Relaxed structures: I41/amd Mo2N(001) on P63/mmc BN(0001)

3 cells of Mo2N(001) on 10 of BN(0001), with [100] along [1-100]; the film is strained by +1.8% and −2.0% in the plane and +0.6% along its normal. The learned potential PET-MAD placed the film on the substrate, for up to three pairs of terminations. DFT then relaxed up to 6 Å on each side of the interface, with the rest of the substrate held and the rest of the film rigid, and the same atoms of each slab alone.

The strained slab of I41/amd Mo2N(001) alone (36 Mo and 18 N atoms), relaxed in r2SCAN+rVV10:
54
Lattice="0 4.3341 0 -12.5114 0 0 0 0 24" pbc="T T F"
N -9.863 3.6 6.756
N -5.692 3.6 6.756
N -1.522 3.6 6.756
Mo -9.863 1.435 7.058
Mo -5.693 1.435 7.058
Mo -1.522 1.435 7.058
Mo -11.948 3.576 7.151
Mo -7.777 3.576 7.151
Mo -3.607 3.576 7.151
Mo -11.948 1.403 8.779
Mo -7.778 1.403 8.779
Mo -3.607 1.403 8.779
Mo -9.862 3.664 8.934
Mo -5.692 3.664 8.934
Mo -1.521 3.664 8.934
N -9.863 1.481 9.073
N -5.692 1.481 9.073
N -1.522 1.481 9.073
N -11.948 1.467 10.909
N -7.778 1.467 10.909
N -3.607 1.467 10.909
Mo -11.947 3.627 10.97
Mo -7.777 3.627 10.97
Mo -3.606 3.627 10.97
Mo -9.863 1.612 11.176
Mo -5.693 1.612 11.176
Mo -1.522 1.612 11.176
Mo -9.862 3.803 12.832
Mo -5.691 3.803 12.832
Mo -1.521 3.803 12.832
Mo -11.95 1.65 13.002
Mo -7.78 1.65 13.002
Mo -3.609 1.65 13.002
N -11.949 3.822 13.061
N -7.778 3.822 13.061
N -3.608 3.822 13.061
N -9.865 3.821 14.915
N -5.695 3.821 14.915
N -1.524 3.821 14.915
Mo -9.862 1.654 15.034
Mo -5.691 1.654 15.034
Mo -1.521 1.654 15.034
Mo -11.947 3.828 15.172
Mo -7.776 3.828 15.172
Mo -3.606 3.828 15.172
Mo -11.946 1.631 16.85
Mo -7.776 1.631 16.85
Mo -3.605 1.631 16.85
Mo -9.864 3.824 16.915
Mo -5.694 3.824 16.915
Mo -1.523 3.824 16.915
N -9.861 1.667 17.214
N -5.69 1.667 17.214
N -1.52 1.667 17.214
